Relaxed point defects in EuNiIn5 (P4/mmm)

Each is one defect in a periodic cell, named by the atoms that it adds and removes. Nearby atoms may have rearranged, and its site needn't be the most stable one. Unless it was free, the lattice is the bulk crystal's, which may come from another functional.

One Ni vacancy (Eu10In50Ni9), relaxed in r2SCAN:
69
Lattice="-9.2468 -4.6234 7.5201 -4.6234 9.2468 -7.5201 -9.2468 -27.7404 15.0401" pbc="T T T"
Ni -4.624 4.658 -3.76
In -4.632 2.325 -2.313
In -6.922 4.634 -2.309
Eu -9.247 -4.623 0.02
In -6.937 -2.311 0.01
Eu -9.251 0.017 0.023
Eu -4.641 -0.004 -0.023
In -11.558 2.314 -0.01
In -6.935 2.312 0
In -9.246 -6.94 2.31
In -11.564 -4.624 2.31
In -6.93 -4.623 2.31
In -2.299 -4.613 2.309
In -13.879 -2.298 2.313
In -9.248 -2.306 2.31
In -4.614 -2.302 2.311
In -11.568 0.009 2.311
Ni -9.253 -9.252 3.76
Ni -13.875 -4.617 3.76
Ni -9.247 -4.623 3.76
Ni -4.618 -4.629 3.76
In -9.237 -11.571 5.211
In -11.572 -9.256 5.207
In -6.926 -9.256 5.21
In -13.879 -6.945 5.21
In -9.246 -6.94 5.21
In -4.614 -6.948 5.207
In -16.195 -4.634 5.211
In -11.564 -4.624 5.21
In -6.93 -4.623 5.21
In -9.248 -2.306 5.21
In -11.56 -16.181 7.51
Eu -13.874 -13.853 7.497
Eu -9.264 -13.874 7.543
In -16.181 -11.557 7.53
In -11.559 -11.559 7.52
In -6.936 -11.56 7.53
Eu -9.243 -9.264 7.497
Eu -13.853 -9.243 7.543
In -11.557 -6.936 7.51
Eu -9.247 -4.623 7.5
In -13.867 -20.777 9.828
In -16.153 -18.496 9.828
In -11.587 -18.491 9.828
In -6.948 -18.503 9.833
In -18.483 -16.195 9.829
In -13.873 -16.21 9.828
In -9.256 -16.191 9.831
In -16.172 -13.879 9.831
In -11.571 -13.88 9.829
In -13.861 -11.572 9.833
Ni -18.459 -18.493 11.28
Ni -9.281 -18.495 11.28
Ni -13.869 -13.905 11.28
In -11.568 -23.108 12.73
In -18.485 -20.796 12.73
In -13.867 -20.777 12.732
In -9.257 -20.792 12.731
In -20.792 -18.485 12.727
In -16.153 -18.496 12.732
In -11.587 -18.491 12.732
In -13.873 -16.21 12.732
In -11.559 -25.431 15.03
Eu -18.476 -23.113 15.017
Eu -13.866 -23.134 15.063
In -16.18 -20.806 15.05
In -18.504 -25.416 17.349
In -16.169 -27.731 17.353
Ni -18.488 -27.735 18.8

One interstitial H atom (Eu6HIn30Ni6, net moment 0.1 μB), relaxed in r2SCAN with the lattice free:
43
Lattice="-0.0199 -13.9302 7.511 4.6633 13.9384 -15.019 -0.0385 -27.8632 30.0389" pbc="T T T"
Ni 4.646 9.288 -11.258
In 2.337 4.645 -5.219
In 2.343 -0.025 -2.297
Eu 4.636 -4.651 -0.012
In 2.31 -2.333 0.008
In 2.28 -4.734 2.308
In 4.5 -2.502 2.3
In 0.016 -2.335 2.313
Ni 4.63 -4.679 3.785
In 2.319 -9.29 5.198
In -0.005 -6.968 5.202
In 2.321 -11.613 7.475
Eu -0.004 -9.292 7.496
In 2.316 -6.968 7.496
In 2.25 -13.897 9.82
In 0.061 -11.572 9.818
In 4.59 -11.543 9.811
In 2.316 -9.257 9.798
Ni 4.62 -13.919 11.22
Ni 0.007 -13.931 11.307
In 2.294 -18.565 12.729
In -0.014 -16.255 12.73
In 2.305 -13.95 12.733
In 2.31 -16.262 15.052
In -0.023 -20.907 17.323
In 4.604 -20.903 17.32
In 2.299 -18.593 17.322
Ni -0.021 -23.218 18.777
In -0.029 -25.557 20.239
In 2.296 -23.218 20.221
In -0.029 -20.91 20.229
In 2.294 -25.53 22.519
Eu -0.026 -23.225 22.515
In 2.296 -20.911 22.516
Eu -0.022 -27.884 22.605
In 2.474 -27.723 24.824
H 0.507 -28.393 24.89
In 2.276 -32.511 27.741
In -0.038 -30.197 27.73
Eu -0.044 -32.515 30.039
Eu -0.024 -27.868 30.001
Ni -0.047 -37.138 33.799
In -0.039 -39.471 35.233

One interstitial N atom (Eu10In50NNi10), relaxed in r2SCAN with the lattice free:
71
Lattice="-4.6253 9.2502 7.5562 9.2486 4.6241 7.5562 9.2465 27.7485 15.1124" pbc="T T T"
Ni 0.001 4.623 3.778
In 2.32 4.618 5.244
In -0.013 6.924 5.23
In 6.912 6.947 7.556
N -2.311 9.248 7.556
Eu 0.058 9.25 7.556
Eu 4.616 9.258 7.556
In 2.33 11.583 7.556
In 6.937 13.872 9.831
In 6.931 9.253 9.868
In -0.027 11.574 9.885
In 4.627 11.567 9.88
In 9.24 11.562 9.884
In -2.317 13.909 9.899
In 2.318 13.875 9.883
In 4.634 16.183 9.884
Ni -0.004 13.876 11.329
Ni 4.625 18.498 11.334
Ni 4.644 13.871 11.362
Ni 9.23 13.874 11.362
In 6.937 13.872 12.731
In 4.653 11.547 12.783
In 2.291 13.867 12.779
In 11.583 13.878 12.779
In 0 16.186 12.79
In 4.639 16.196 12.786
In 9.222 16.198 12.783
In 2.305 18.503 12.8
In 6.932 18.533 12.769
In 4.615 20.812 12.785
In 6.937 16.212 15.112
Eu 4.625 18.488 15.112
Eu 9.247 18.496 15.112
In 2.304 20.802 15.112
In 6.934 20.793 15.112
In 11.564 20.826 15.112
Eu 4.625 23.104 15.112
Eu 9.251 23.123 15.112
In 6.919 25.412 15.112
In 9.249 20.81 17.44
In 6.931 23.12 17.439
In 4.622 25.428 17.437
In 9.276 25.421 17.441
In 13.859 25.423 17.439
In 2.318 27.742 17.425
In 6.914 27.741 17.445
In 9.262 30.071 17.439
In 11.566 23.086 17.456
In 11.56 27.747 17.494
Ni 9.253 23.119 18.885
Ni 4.619 27.75 18.895
Ni 9.267 27.745 18.863
Ni 13.854 27.748 18.863
In 9.25 25.442 20.344
In 6.941 27.75 20.342
In 16.18 27.744 20.342
In 4.624 30.06 20.341
In 9.258 30.057 20.341
In 13.871 30.052 20.344
In 6.94 32.336 20.325
In 11.56 27.747 20.394
Eu 9.247 27.765 22.669
In 11.568 30.067 22.669
Eu 9.247 32.382 22.669
Eu 13.881 32.361 22.669
Eu 18.44 32.369 22.669
In 6.935 34.657 22.669
In 11.586 34.672 22.669
In 13.872 34.684 24.99
In 11.581 37.003 25.001
Ni 13.877 36.994 26.452

One interstitial F atom (Eu10FIn50Ni10), relaxed in r2SCAN with the lattice free:
71
Lattice="4.6285 -9.2571 -7.5266 -9.2571 -4.6285 -7.5266 27.7712 -9.2571 -15.0533" pbc="T T T"
In 23.099 -20.816 -27.798
In 20.799 -18.509 -24.894
Eu 13.856 -18.517 -22.591
In 16.171 -16.2 -22.582
In 20.799 -16.201 -22.615
In 25.427 -16.202 -22.582
Eu 18.49 -13.892 -22.567
In 9.242 -16.214 -20.272
In 13.854 -16.205 -20.27
In 27.745 -16.197 -20.27
In 11.551 -13.901 -20.268
In 16.162 -13.873 -20.268
In 25.441 -13.872 -20.272
In 18.504 -16.201 -20.245
In 23.094 -16.201 -20.245
In 20.799 -13.906 -20.245
F 20.799 -16.201 -19.19
Ni 9.269 -13.932 -18.808
Ni 13.856 -13.887 -18.821
Ni 27.752 -13.89 -18.822
Ni 18.444 -13.841 -18.808
Ni 23.159 -13.846 -18.808
In 6.913 -13.916 -17.366
In 11.558 -13.907 -17.361
In 16.155 -13.867 -17.361
In 20.8 -13.857 -17.366
In 25.448 -13.866 -17.364
In 9.257 -11.573 -17.366
In 13.856 -11.57 -17.365
In 18.464 -11.552 -17.364
In 23.133 -11.557 -17.361
Eu 4.599 -13.885 -15.064
Eu 9.226 -13.886 -15.064
Eu 18.486 -13.887 -15.064
In 2.282 -11.574 -15.065
In 6.913 -11.573 -15.073
In 11.545 -11.571 -15.065
In 16.169 -11.572 -15.055
In 20.797 -11.57 -15.065
Eu 13.862 -9.253 -15.041
Eu 18.479 -9.253 -15.041
Eu 23.113 -9.258 -15.048
In -0.016 -11.564 -12.741
In 4.604 -11.573 -12.746
In 9.223 -11.572 -12.746
In 13.842 -11.581 -12.741
In -2.347 -9.256 -12.743
In 2.289 -9.261 -12.743
In 6.913 -9.263 -12.746
In 11.529 -9.273 -12.745
In 16.17 -9.239 -12.718
Ni -0.029 -9.258 -11.294
Ni 4.596 -9.268 -11.295
Ni 9.217 -9.256 -11.295
Ni 13.811 -9.299 -11.282
Ni -4.655 -9.248 -11.295
In -2.346 -9.258 -9.838
In 2.287 -9.258 -9.838
In 6.913 -9.264 -9.841
In 11.522 -9.279 -9.837
In -0.049 -6.96 -9.835
In 4.62 -6.964 -9.837
In -4.664 -6.944 -9.841
In 9.228 -6.947 -9.838
In 13.827 -6.943 -9.839
In 2.287 -6.947 -7.539
In 6.915 -6.944 -7.529
Eu -4.664 -4.635 -7.514
Eu 9.228 -4.63 -7.522
In 2.286 -4.625 -5.219
In -0.023 -2.316 -2.314

One interstitial C atom (CEu10In50Ni10), relaxed in r2SCAN with the lattice free:
71
Lattice="-4.6338 9.2551 7.5473 9.2632 4.6254 7.5473 9.2589 27.7608 15.0946" pbc="T T T"
Ni 0.004 4.62 3.78
In 2.321 4.615 5.21
In -0.003 6.922 5.218
In 2.317 6.941 7.544
In 6.987 6.913 7.544
Eu -0.124 9.249 7.544
C 2.316 9.252 7.544
Eu 4.756 9.254 7.544
In 2.314 11.562 7.544
Eu 4.625 13.873 7.544
In 6.983 9.262 9.886
In -0.013 11.578 9.868
In 4.635 11.581 9.869
In 9.272 11.576 9.866
In -2.328 13.889 9.857
In 2.311 13.888 9.878
In 6.959 13.891 9.857
In 4.631 16.192 9.863
Ni -0.001 13.879 11.317
Ni 4.628 13.883 11.308
Ni 4.633 18.501 11.308
Ni 9.28 13.877 11.352
In 6.912 13.866 12.748
In 2.35 18.517 12.748
In 4.623 11.553 12.768
In 2.326 13.869 12.778
In 11.579 13.877 12.756
In 0.011 16.18 12.767
In 4.631 16.192 12.769
In 9.251 16.204 12.767
In 6.936 18.515 12.778
In 4.638 20.831 12.768
In 6.908 16.216 15.091
Eu 4.615 18.52 15.091
Eu 9.265 18.489 15.091
In 6.938 20.805 15.091
In 11.572 20.798 15.091
In 2.35 20.86 15.091
Eu 9.245 23.107 15.091
Eu 4.646 23.157 15.091
In 6.952 25.459 15.091
In 9.252 20.815 17.415
In 6.945 23.132 17.399
In 11.566 23.118 17.405
In 4.639 25.449 17.415
In 9.252 25.433 17.414
In 13.889 25.428 17.417
In 6.955 27.749 17.404
In 11.541 27.747 17.433
In 2.317 27.75 17.425
In 9.26 30.072 17.413
Ni 13.91 27.758 18.83
Ni 9.244 23.131 18.899
Ni 4.628 27.759 18.865
Ni 9.257 27.763 18.874
In 9.265 25.461 20.313
In 6.94 27.769 20.304
In 11.588 27.772 20.325
In 16.209 27.757 20.331
In 4.618 30.07 20.314
In 9.26 30.072 20.319
In 13.902 30.075 20.314
In 6.932 32.373 20.325
In 11.582 30.092 22.638
Eu 9.265 32.391 22.638
Eu 13.889 32.4 22.638
In 6.907 34.659 22.638
Eu 4.642 36.999 22.638
In 13.903 34.686 24.962
In 11.575 37.012 24.973
Ni 13.873 37.012 26.378

One interstitial B atom (BEu10In50Ni10), relaxed in r2SCAN with the lattice free:
71
Lattice="4.6068 -9.2136 -7.6142 -9.2136 -4.6068 -7.6142 27.6409 -9.2136 -15.2284" pbc="T T T"
In 20.753 -18.411 -25.141
Eu 23.08 -18.429 -22.866
Eu 27.657 -18.415 -22.873
In 16.1 -16.147 -22.869
In 20.746 -16.112 -22.835
In 18.419 -16.114 -20.572
In 23.074 -16.109 -20.572
In 20.744 -13.784 -20.572
In 9.232 -16.135 -20.528
In 13.854 -16.122 -20.517
In 27.639 -16.101 -20.517
In 11.552 -13.834 -20.534
In 16.12 -13.782 -20.534
In 25.377 -13.806 -20.528
Ni 9.254 -13.823 -19.127
Ni 13.836 -13.808 -19.054
Ni 18.418 -13.793 -19.127
Ni 23.065 -13.783 -19.127
Ni 27.619 -13.847 -18.969
In 20.747 -13.887 -17.69
In 6.926 -13.729 -17.69
In 9.151 -11.505 -17.69
In 11.501 -13.792 -17.603
In 16.172 -13.825 -17.603
In 25.304 -13.847 -17.585
In 18.482 -11.554 -17.585
In 13.833 -11.531 -17.585
In 23.033 -11.537 -17.603
B 6.926 -11.505 -16.562
Eu 0.03 -13.778 -15.252
Eu 13.836 -13.808 -15.259
Eu 4.717 -13.709 -15.257
Eu 9.131 -13.714 -15.257
In 2.339 -11.488 -15.271
In 11.513 -11.522 -15.271
In 16.175 -11.544 -15.255
In 20.763 -11.524 -15.271
Eu 4.721 -9.296 -15.257
Eu 9.135 -9.3 -15.257
Eu 13.822 -9.232 -15.252
In 6.926 -11.505 -14.319
In 16.142 -9.226 -12.958
In -4.594 -11.481 -12.914
In 0.042 -11.485 -12.92
In 13.81 -11.524 -12.92
In -2.298 -9.219 -12.903
In 2.33 -9.184 -12.903
In 11.509 -9.204 -12.914
In 4.462 -11.503 -12.77
In 9.39 -11.506 -12.771
In 6.928 -9.041 -12.77
Ni 13.821 -9.226 -11.512
Ni -4.552 -9.239 -11.355
Ni 0.016 -9.201 -11.44
Ni 4.584 -9.164 -11.355
Ni 9.267 -9.163 -11.355
In 13.915 -6.898 -10.076
In -2.261 -9.204 -9.971
In 2.293 -9.198 -9.971
In 11.582 -9.163 -9.971
In 0.032 -6.866 -9.989
In 9.232 -6.872 -9.971
In 4.584 -6.849 -9.971
In 6.919 -9.206 -9.913
In -4.596 -6.891 -9.913
In 2.302 -6.878 -7.657
Eu 4.592 -9.188 -7.638
In -2.248 -6.863 -7.64
In 6.891 -6.859 -7.64
In 2.318 -4.755 -5.156
In 0.02 -2.298 -2.299
